Relaxed surfaces of Cu17Na2 (P4/nmm)

Miller indices refer to the conventional cell with roughly a = 3.5 Å, c = 42.1 Å. A slab's termination, or an adsorbate's site, needn't be the most stable one. Unless it was free, the lattice is the bulk crystal's, which may come from another functional.

A (118) slab (170 Cu and 20 Na atoms), relaxed in r2SCAN+rVV10:
190
Lattice="5.0052 0 0 0 46.7592 0 0 0 26.0361" pbc="T T F"
Cu 0 4.344 7.628
Cu 2.503 4.344 7.627
Na 0 16.364 7.602
Na 2.503 23.223 7.59
Cu 1.251 37.282 7.648
Cu 3.754 37.282 7.648
Cu 1.251 2.227 7.873
Cu 3.754 2.227 7.873
Cu 0 35.169 7.898
Cu 2.503 35.168 7.898
Cu 0 0.101 8.192
Cu 2.503 0.102 8.192
Cu 1.251 33.046 8.215
Cu 3.754 33.046 8.215
Cu 1.249 13.892 8.497
Cu 3.757 13.892 8.497
Cu 0 30.927 8.523
Cu 2.503 30.932 8.524
Cu 1.251 44.738 8.515
Cu 3.754 44.738 8.515
Cu 0 11.817 8.685
Cu 2.503 11.818 8.684
Na 2.503 19.33 8.712
Na 0 26.167 8.66
Cu 0 42.616 8.834
Cu 2.503 42.616 8.834
Cu 1.251 9.698 8.913
Cu 3.754 9.698 8.913
Cu 1.256 28.839 8.918
Cu 3.75 28.839 8.918
Cu 0 7.568 9.144
Cu 2.503 7.568 9.144
Cu 1.251 40.492 9.121
Cu 3.754 40.492 9.121
Cu 1.251 5.456 9.424
Cu 3.754 5.456 9.424
Cu 0 38.389 9.445
Cu 2.503 38.389 9.445
Cu 0 3.273 9.806
Cu 2.503 3.273 9.806
Cu 1.251 36.21 9.833
Cu 3.754 36.21 9.833
Na 0 22.029 9.852
Cu 1.251 1.119 10.113
Cu 3.754 1.119 10.113
Cu 0 34.057 10.14
Cu 2.503 34.057 10.14
Na 2.503 15.671 10.39
Cu 0 45.737 10.441
Cu 2.503 45.737 10.441
Cu 1.251 31.913 10.462
Cu 3.754 31.913 10.462
Cu 1.257 12.845 10.647
Cu 3.748 12.845 10.647
Cu 0 29.769 10.797
Cu 2.503 29.771 10.8
Cu 1.251 43.602 10.767
Cu 3.754 43.602 10.767
Cu 0 10.702 10.872
Cu 2.503 10.696 10.872
Na 2.503 24.871 11.008
Cu 1.251 8.538 11.106
Cu 3.754 8.538 11.106
Cu 1.249 27.597 11.051
Cu 3.756 27.597 11.051
Cu 0 41.46 11.073
Cu 2.503 41.46 11.073
Na 0 18.317 11.254
Cu 0 6.39 11.388
Cu 2.503 6.39 11.388
Cu 1.251 39.329 11.402
Cu 3.754 39.329 11.402
Cu 1.252 4.265 11.717
Cu 3.754 4.265 11.717
Cu 0 37.206 11.742
Cu 2.503 37.206 11.741
Cu 0 2.122 12.04
Cu 2.503 2.121 12.04
Cu 1.251 35.062 12.067
Cu 3.754 35.062 12.067
Na 2.503 20.887 12.229
Cu 0 32.923 12.39
Cu 2.503 32.923 12.39
Cu 1.251 46.743 12.366
Cu 3.754 46.743 12.366
Na 0 14.492 12.749
Cu 1.251 30.784 12.715
Cu 3.754 30.784 12.715
Cu 0 44.608 12.701
Cu 2.503 44.609 12.701
Cu 1.249 11.726 12.809
Cu 3.756 11.726 12.809
Cu 0 28.621 12.983
Cu 2.503 28.618 12.98
Cu 1.252 42.473 13.018
Cu 3.754 42.473 13.018
Cu 0 9.566 13.053
Cu 2.503 9.569 13.056
Cu 1.249 26.461 13.228
Cu 3.756 26.461 13.228
Cu 1.251 7.403 13.321
Cu 3.754 7.403 13.321
Na 0 23.695 13.287
Cu 0 40.338 13.335
Cu 2.503 40.337 13.336
Cu 0 5.264 13.646
Cu 2.503 5.264 13.646
Cu 1.251 38.203 13.67
Cu 3.754 38.203 13.67
Na 2.503 17.3 13.807
Cu 1.251 3.125 13.969
Cu 3.754 3.125 13.969
Cu 0 36.065 13.996
Cu 2.503 36.065 13.996
Cu 0 0.981 14.294
Cu 2.503 0.981 14.295
Cu 1.252 33.922 14.32
Cu 3.754 33.922 14.32
Cu 0 31.797 14.648
Cu 2.503 31.796 14.648
Cu 1.251 45.617 14.634
Cu 3.754 45.617 14.634
Na 0 19.87 14.782
Cu 1.251 29.649 14.93
Cu 3.754 29.649 14.93
Cu 1.249 10.59 14.985
Cu 3.756 10.59 14.985
Na 2.503 13.316 15.028
Cu 0 43.486 14.963
Cu 2.503 43.486 14.963
Cu 0 8.418 15.239
Cu 2.503 8.416 15.236
Cu 0 27.485 15.164
Cu 2.503 27.491 15.164
Cu 1.251 41.344 15.269
Cu 3.754 41.344 15.269
Cu 1.257 25.342 15.389
Cu 3.748 25.342 15.389
Cu 1.251 6.274 15.574
Cu 3.754 6.274 15.574
Na 2.503 22.516 15.646
Cu 0 39.209 15.595
Cu 2.503 39.209 15.595
Cu 0 4.13 15.896
Cu 2.503 4.13 15.896
Cu 1.251 37.068 15.923
Cu 3.754 37.068 15.923
Cu 1.251 1.977 16.203
Cu 3.754 1.977 16.203
Na 0 16.158 16.184
Cu 0 34.914 16.23
Cu 2.503 34.914 16.23
Cu 1.251 32.731 16.612
Cu 3.754 32.731 16.612
Cu 0 46.557 16.591
Cu 2.503 46.557 16.591
Cu 0 30.619 16.892
Cu 2.503 30.619 16.892
Cu 1.251 44.454 16.915
Cu 3.754 44.454 16.915
Cu 1.256 9.348 17.118
Cu 3.75 9.348 17.118
Cu 1.251 28.488 17.123
Cu 3.754 28.488 17.123
Cu 0 42.33 17.202
Cu 2.503 42.33 17.202
Na 2.503 18.857 17.324
Na 0 12.02 17.376
Cu 0 26.37 17.351
Cu 2.503 26.369 17.352
Cu 0 7.26 17.513
Cu 2.503 7.255 17.512
Cu 1.249 24.295 17.539
Cu 3.757 24.295 17.539
Cu 1.251 40.209 17.521
Cu 3.754 40.209 17.521
Cu 1.251 5.141 17.821
Cu 3.754 5.141 17.821
Cu 0 38.085 17.845
Cu 2.503 38.085 17.845
Cu 0 3.018 18.138
Cu 2.503 3.019 18.138
Cu 1.251 35.96 18.163
Cu 3.754 35.96 18.163
Cu 1.251 0.905 18.388
Cu 3.754 0.905 18.388
Na 2.503 14.964 18.446
Na 0 21.823 18.434
Cu 0 33.843 18.408
Cu 2.503 33.843 18.409

A (115) slab (170 Cu and 20 Na atoms), relaxed in r2SCAN+rVV10:
190
Lattice="5.0052 0 0 2.5026 45.7436 0 0 0 25.9928" pbc="T T F"
Na 5.005 22.742 6.947
Cu 3.748 25.377 7.099
Cu 6.261 25.378 7.099
Cu 2.502 34.886 7.4
Cu 5.005 34.887 7.4
Na 2.502 15.619 7.472
Cu 3.754 32.777 7.704
Cu 6.256 32.777 7.704
Cu 3.753 44.46 7.753
Cu 6.256 44.46 7.753
Cu 2.502 30.661 8.066
Cu 5.005 30.66 8.066
Cu 2.502 42.351 8.055
Cu 5.005 42.35 8.055
Na 5.006 18.486 8.243
Cu 2.502 8.338 8.3
Cu 5.005 8.372 8.294
Cu 3.753 28.542 8.42
Cu 6.257 28.542 8.42
Cu 3.753 40.232 8.419
Cu 6.256 40.232 8.419
Cu 1.247 6.228 8.534
Cu 3.757 6.228 8.534
Na 2.501 11.385 8.485
Cu 2.502 4.1 8.846
Cu 5.004 4.097 8.846
Cu 5.005 26.448 8.839
Cu 2.502 26.451 8.846
Cu 2.502 38.114 8.762
Cu 5.005 38.115 8.762
Cu 1.251 1.968 9.147
Cu 3.753 1.968 9.147
Cu 3.752 24.238 9.212
Cu 6.259 24.238 9.212
Cu 3.754 36.029 9.169
Cu 6.256 36.029 9.169
Na 2.503 21.449 9.339
Cu 2.502 45.61 9.518
Cu 5.004 45.61 9.518
Cu 2.502 33.865 9.612
Cu 5.005 33.865 9.612
Na 5.005 14.478 9.916
Cu 3.754 31.716 9.966
Cu 6.257 31.716 9.966
Cu 3.753 43.437 9.962
Cu 6.256 43.437 9.962
Cu 1.256 9.363 10.146
Cu 3.748 9.363 10.146
Cu 2.503 29.575 10.334
Cu 5.005 29.576 10.333
Cu 2.502 41.284 10.316
Cu 5.005 41.284 10.316
Cu 2.502 7.248 10.487
Cu 5.004 7.254 10.476
Na 2.502 17.346 10.728
Cu 3.755 27.455 10.741
Cu 6.256 27.455 10.741
Cu 3.754 39.139 10.683
Cu 6.256 39.139 10.683
Cu 1.25 5.114 10.768
Cu 3.753 5.114 10.768
Cu 2.502 2.968 11.081
Cu 5.004 2.967 11.08
Cu 2.503 25.302 11.083
Cu 5.006 25.305 11.081
Cu 2.502 37.023 11.094
Cu 5.005 37.023 11.094
Cu 3.757 23.148 11.41
Cu 6.254 23.148 11.41
Cu 1.251 0.844 11.453
Cu 3.753 0.844 11.453
Cu 3.754 34.91 11.499
Cu 6.256 34.91 11.499
Na 5.006 20.339 11.605
Cu 2.502 44.474 11.848
Cu 5.005 44.473 11.848
Cu 2.503 32.769 11.869
Cu 5.005 32.769 11.869
Na 5.005 11.179 11.971
Cu 3.754 30.634 12.237
Cu 6.257 30.634 12.237
Cu 3.754 42.332 12.22
Cu 6.256 42.332 12.22
Cu 1.244 8.34 12.377
Cu 3.759 8.34 12.376
Na 2.502 13.894 12.612
Cu 2.503 28.514 12.634
Cu 5.005 28.516 12.635
Cu 2.502 40.195 12.587
Cu 5.005 40.195 12.587
Cu 2.502 6.187 12.693
Cu 5.004 6.185 12.69
Cu 1.251 4.031 12.999
Cu 3.753 4.031 12.999
Cu 3.755 26.378 12.994
Cu 6.257 26.378 12.994
Cu 3.754 38.076 12.996
Cu 6.256 38.076 12.996
Cu 2.503 24.224 13.302
Cu 5.006 24.222 13.3
Cu 2.502 1.893 13.358
Cu 5.005 1.895 13.358
Na 5.005 16.516 13.381
Cu 2.503 35.958 13.406
Cu 5.005 35.957 13.406
Cu 1.259 22.069 13.616
Cu 3.748 22.069 13.617
Cu 3.754 33.82 13.773
Cu 6.257 33.82 13.773
Cu 3.754 45.518 13.756
Cu 6.256 45.518 13.755
Na 2.503 19.23 14.022
Cu 2.503 31.679 14.145
Cu 5.006 31.679 14.145
Cu 2.503 43.384 14.124
Cu 5.005 43.384 14.124
Na 2.502 10.07 14.388
Cu 3.754 29.565 14.539
Cu 6.257 29.565 14.539
Cu 3.754 41.243 14.494
Cu 6.257 41.243 14.494
Cu 1.254 7.261 14.583
Cu 3.75 7.261 14.583
Cu 2.502 5.104 14.912
Cu 5.005 5.107 14.909
Cu 2.503 27.442 14.912
Cu 5.006 27.441 14.912
Cu 2.503 39.129 14.898
Cu 5.005 39.129 14.899
Cu 3.754 25.295 15.224
Cu 6.258 25.295 15.224
Cu 1.252 2.954 15.252
Cu 3.753 2.954 15.252
Na 5.005 13.063 15.265
Cu 3.754 37.014 15.31
Cu 6.257 37.014 15.31
Cu 2.503 23.155 15.517
Cu 5.006 23.161 15.506
Cu 2.502 0.833 15.66
Cu 5.005 0.834 15.659
Cu 2.503 34.868 15.677
Cu 5.006 34.868 15.677
Cu 1.247 21.046 15.847
Cu 3.759 21.046 15.847
Cu 3.754 32.716 16.031
Cu 6.257 32.716 16.031
Cu 3.754 44.437 16.027
Cu 6.257 44.437 16.027
Na 2.503 15.931 16.076
Cu 2.503 42.288 16.381
Cu 5.005 42.288 16.381
Cu 2.503 30.543 16.474
Cu 5.006 30.543 16.474
Na 5.005 8.96 16.654
Cu 1.249 6.171 16.781
Cu 3.756 6.171 16.781
Cu 3.755 28.441 16.846
Cu 6.257 28.441 16.846
Cu 3.754 40.124 16.824
Cu 6.257 40.124 16.824
Cu 5.005 3.958 17.147
Cu 2.504 26.312 17.147
Cu 5.006 26.309 17.147
Cu 2.503 3.961 17.154
Cu 2.503 38.038 17.231
Cu 5.006 38.038 17.231
Na 5.007 19.024 17.508
Cu 3.751 24.181 17.459
Cu 6.26 24.181 17.459
Cu 1.251 1.867 17.573
Cu 3.754 1.867 17.573
Cu 3.754 35.92 17.574
Cu 6.257 35.92 17.574
Na 2.502 11.923 17.749
Cu 2.503 22.037 17.699
Cu 5.006 22.071 17.693
Cu 2.503 33.802 17.937
Cu 5.006 33.802 17.937
Cu 2.503 45.492 17.927
Cu 5.005 45.492 17.927
Cu 3.755 31.693 18.24
Cu 6.257 31.693 18.24
Cu 3.754 43.375 18.289
Cu 6.257 43.375 18.289
Na 5.006 14.79 18.521
Cu 2.503 41.266 18.593
Cu 5.005 41.266 18.593
Cu 1.247 5.031 18.894
Cu 3.76 5.032 18.894
Na 2.502 7.667 19.046

A (112) slab (170 Cu and 20 Na atoms), relaxed in r2SCAN+rVV10:
190
Lattice="5.0052 0 0 0 42.5516 0 0 0 27.2967" pbc="T T F"
Na 0 29.648 5.492
Na 2.503 26.925 6.971
Cu 1.256 31.232 7.474
Cu 3.749 31.232 7.474
Cu 0 1.014 7.642
Cu 2.503 1.014 7.642
Cu 1.252 34.729 7.826
Cu 3.754 34.729 7.826
Cu 0 4.526 8.047
Cu 2.503 4.526 8.048
Cu 1.257 13.365 8.12
Cu 3.748 13.365 8.12
Cu 1.251 38.219 8.228
Cu 3.754 38.219 8.228
Cu 0 29.275 8.365
Cu 2.503 29.321 8.385
Cu 0 8.038 8.512
Cu 2.503 8.039 8.513
Cu 1.251 41.653 8.566
Cu 3.754 41.653 8.566
Cu 0 32.858 8.795
Cu 2.503 32.861 8.803
Cu 1.251 2.635 8.981
Cu 3.754 2.635 8.981
Cu 0 11.481 8.964
Cu 2.503 11.477 8.97
Cu 0 36.341 9.177
Cu 2.503 36.341 9.178
Cu 1.252 6.132 9.413
Cu 3.754 6.132 9.413
Na 0 15.696 9.375
Cu 1.244 27.466 9.509
Cu 3.761 27.466 9.509
Cu 0 39.809 9.603
Cu 2.503 39.809 9.603
Na 2.503 18.835 9.681
Cu 1.25 9.605 9.921
Cu 3.755 9.605 9.921
Na 0 21.754 9.928
Cu 1.249 30.933 9.898
Cu 3.756 30.933 9.898
Cu 0 0.71 10.069
Cu 2.503 0.71 10.069
Na 2.503 24.89 10.274
Cu 1.25 34.451 10.297
Cu 3.755 34.451 10.297
Cu 0 4.212 10.503
Cu 2.503 4.211 10.503
Cu 1.249 13.123 10.48
Cu 3.756 13.123 10.48
Cu 1.251 37.915 10.706
Cu 3.754 37.915 10.706
Cu 0 29.029 10.926
Cu 2.503 29.026 10.926
Cu 0 7.685 10.966
Cu 2.503 7.686 10.966
Cu 1.251 41.366 11.114
Cu 3.754 41.366 11.114
Cu 0 32.548 11.329
Cu 2.503 32.549 11.33
Cu 0 11.197 11.444
Cu 2.503 11.199 11.444
Cu 1.251 2.304 11.525
Cu 3.754 2.304 11.525
Cu 0 36.037 11.75
Cu 2.503 36.036 11.749
Cu 1.252 27.081 11.95
Cu 3.754 27.081 11.95
Cu 1.252 5.785 11.97
Cu 3.754 5.785 11.97
Na 2.503 15.407 11.952
Na 0 18.514 12.221
Cu 0 39.494 12.173
Cu 2.503 39.494 12.172
Cu 1.251 9.282 12.436
Cu 3.754 9.282 12.436
Cu 1.252 30.637 12.384
Cu 3.753 30.637 12.384
Na 2.503 21.426 12.505
Cu 0 0.41 12.586
Cu 2.503 0.41 12.586
Na 0 24.516 12.842
Cu 1.251 34.142 12.808
Cu 3.754 34.142 12.808
Cu 1.252 12.835 12.9
Cu 3.754 12.835 12.9
Cu 0 3.883 13.017
Cu 2.503 3.883 13.017
Cu 1.251 37.613 13.24
Cu 3.754 37.613 13.24
Cu 0 28.699 13.387
Cu 2.503 28.7 13.388
Cu 0 7.364 13.463
Cu 2.503 7.364 13.463
Cu 1.252 41.08 13.648
Cu 3.753 41.08 13.648
Cu 0 32.244 13.834
Cu 2.503 32.244 13.834
Cu 0 10.908 13.91
Cu 2.503 10.907 13.909
Cu 1.251 1.995 14.057
Cu 3.754 1.995 14.057
Cu 0 35.725 14.28
Cu 2.503 35.725 14.28
Cu 1.252 26.772 14.397
Cu 3.754 26.772 14.397
Cu 1.251 5.465 14.489
Cu 3.754 5.465 14.489
Na 0 15.092 14.455
Cu 0 39.198 14.71
Cu 2.503 39.198 14.711
Na 2.503 18.182 14.791
Cu 1.252 8.971 14.912
Cu 3.753 8.971 14.912
Cu 1.251 30.325 14.86
Cu 3.754 30.325 14.86
Cu 0 0.113 15.124
Cu 2.503 0.114 15.124
Na 0 21.094 15.076
Cu 1.252 12.526 15.347
Cu 3.754 12.526 15.347
Na 2.503 24.2 15.345
Cu 1.252 33.823 15.326
Cu 3.754 33.823 15.326
Cu 0 3.571 15.547
Cu 2.503 3.572 15.548
Cu 1.251 37.304 15.772
Cu 3.754 37.304 15.772
Cu 0 28.411 15.852
Cu 2.503 28.409 15.853
Cu 0 7.06 15.968
Cu 2.503 7.058 15.967
Cu 1.251 40.793 16.183
Cu 3.754 40.793 16.183
Cu 0 31.923 16.33
Cu 2.503 31.922 16.331
Cu 0 10.579 16.371
Cu 2.503 10.582 16.371
Cu 1.251 1.693 16.591
Cu 3.754 1.693 16.591
Cu 1.249 26.485 16.816
Cu 3.756 26.485 16.816
Cu 0 35.396 16.794
Cu 2.503 35.397 16.794
Cu 1.25 5.157 16.999
Cu 3.755 5.157 16.999
Na 2.503 14.718 17.023
Cu 0 38.898 17.228
Cu 2.503 38.898 17.227
Cu 1.249 8.675 17.399
Cu 3.756 8.675 17.399
Na 0 17.854 17.368
Cu 1.25 30.003 17.375
Cu 3.755 30.003 17.375
Na 2.503 20.773 17.616
Cu 0 42.351 17.693
Cu 2.503 42.351 17.693
Cu 1.244 12.142 17.787
Cu 3.761 12.142 17.787
Na 0 23.912 17.922
Cu 1.252 33.476 17.883
Cu 3.754 33.476 17.883
Cu 0 3.267 18.12
Cu 2.503 3.267 18.119
Cu 0 28.127 18.333
Cu 2.503 28.131 18.327
Cu 1.251 36.973 18.316
Cu 3.754 36.973 18.316
Cu 0 6.75 18.502
Cu 2.503 6.747 18.494
Cu 1.251 40.506 18.73
Cu 3.754 40.506 18.73
Cu 0 31.57 18.785
Cu 2.503 31.569 18.784
Cu 0 10.333 18.931
Cu 2.503 10.287 18.912
Cu 1.251 1.389 19.069
Cu 3.754 1.389 19.069
Cu 1.257 26.243 19.177
Cu 3.748 26.243 19.177
Cu 0 35.082 19.249
Cu 2.503 35.082 19.249
Cu 1.252 4.879 19.47
Cu 3.754 4.879 19.47
Cu 0 38.594 19.655
Cu 2.503 38.594 19.654
Cu 1.256 8.376 19.823
Cu 3.749 8.376 19.823
Na 2.503 12.683 20.326
Na 0 9.96 21.805

A (100) slab (102 Cu and 12 Na atoms), relaxed in r2SCAN+rVV10 with the first 38 atoms held:
114
Lattice="3.5392 0 0 0 42.2562 0 0 0 23.668" pbc="T T F"
Cu 0.885 0 10.949
Cu 2.654 1.797 10.949
Cu 0.885 3.593 10.949
Cu 2.654 5.389 10.949
Cu 0.885 7.185 10.949
Cu 2.654 8.98 10.949
Cu 0.885 10.779 10.949
Cu 2.654 12.577 10.949
Cu 0.885 14.352 10.949
Na 2.654 16.744 10.949
Na 2.654 22.556 10.949
Cu 0.885 27.905 10.949
Cu 2.654 29.678 10.949
Cu 0.885 31.477 10.949
Cu 2.654 33.275 10.949
Cu 0.885 35.071 10.949
Cu 2.654 36.867 10.949
Cu 0.885 38.664 10.949
Cu 2.654 40.459 10.949
Cu 2.654 0 12.719
Cu 0.885 1.797 12.719
Cu 2.654 3.593 12.719
Cu 0.885 5.389 12.719
Cu 2.654 7.185 12.719
Cu 0.885 8.981 12.719
Cu 2.654 10.779 12.719
Cu 0.885 12.578 12.719
Cu 2.654 14.352 12.719
Na 0.885 19.7 12.719
Na 0.885 25.512 12.719
Cu 2.654 27.905 12.719
Cu 0.885 29.679 12.719
Cu 2.654 31.477 12.719
Cu 0.885 33.276 12.719
Cu 2.654 35.071 12.719
Cu 0.885 36.867 12.719
Cu 2.654 38.664 12.719
Cu 0.885 40.459 12.719
Na 2.654 16.556 7.274
Cu 0.885 0.001 7.429
Cu 2.654 1.793 7.429
Cu 0.885 3.59 7.427
Cu 2.654 5.382 7.424
Cu 0.885 7.17 7.423
Cu 2.654 8.962 7.423
Cu 0.885 10.744 7.43
Cu 2.654 12.517 7.446
Cu 2.654 29.771 7.445
Cu 0.885 31.525 7.428
Cu 2.654 33.303 7.423
Cu 0.885 35.09 7.423
Cu 2.654 36.878 7.423
Cu 0.885 38.669 7.426
Cu 2.654 40.463 7.428
Cu 0.885 14.224 7.54
Na 2.654 22.49 7.461
Cu 0.885 28.068 7.503
Na 0.885 19.627 9.096
Na 0.885 25.547 9.078
Cu 2.654 0 9.163
Cu 0.885 1.797 9.16
Cu 2.654 3.59 9.162
Cu 0.885 5.385 9.16
Cu 2.654 7.174 9.159
Cu 0.885 8.962 9.164
Cu 2.654 10.745 9.167
Cu 0.885 12.518 9.201
Cu 2.654 14.326 9.196
Cu 2.654 27.946 9.188
Cu 0.885 29.737 9.192
Cu 2.654 31.521 9.173
Cu 0.885 33.299 9.166
Cu 2.654 35.087 9.159
Cu 0.885 36.873 9.16
Cu 2.654 38.668 9.161
Cu 0.885 40.462 9.16
Cu 0.885 0 14.505
Cu 2.654 1.794 14.508
Cu 0.885 3.589 14.507
Cu 2.654 5.383 14.508
Cu 0.885 7.169 14.509
Cu 2.654 8.957 14.502
Cu 0.885 10.735 14.495
Cu 2.654 12.519 14.476
Cu 0.885 14.31 14.48
Cu 0.885 27.93 14.472
Cu 2.654 29.738 14.467
Cu 0.885 31.511 14.501
Cu 2.654 33.294 14.504
Cu 0.885 35.082 14.509
Cu 2.654 36.871 14.508
Cu 0.885 38.667 14.506
Cu 2.654 40.46 14.508
Na 2.654 16.709 14.59
Na 2.654 22.629 14.572
Cu 2.654 28.032 16.128
Cu 2.654 -0.001 16.239
Cu 0.885 1.793 16.24
Cu 2.654 3.588 16.242
Cu 0.885 5.379 16.245
Cu 2.654 7.166 16.245
Cu 0.885 8.953 16.245
Cu 2.654 10.731 16.24
Cu 0.885 12.486 16.223
Cu 2.654 14.188 16.165
Na 0.885 19.766 16.207
Cu 0.885 29.739 16.222
Cu 2.654 31.512 16.238
Cu 0.885 33.294 16.245
Cu 2.654 35.086 16.245
Cu 0.885 36.875 16.244
Cu 2.654 38.666 16.241
Cu 0.885 40.463 16.239
Na 0.885 25.7 16.394
